Relaxed crystal structures

CuHg2BSe4 (I-4), relaxed in HSEsol:
{"group": "I-4", "cell": {"a": 5.669, "c": 10.814}, "sites": [["Cu", "2a", 0, 0, 0], ["Hg", "2b", 0, 0, 0.5], ["Hg", "2c", 0, 0.5, 0.25], ["B", "2d", 0, 0.5, 0.75], ["Se", "8g", 0.1875, 0.2773, 0.8647]]}
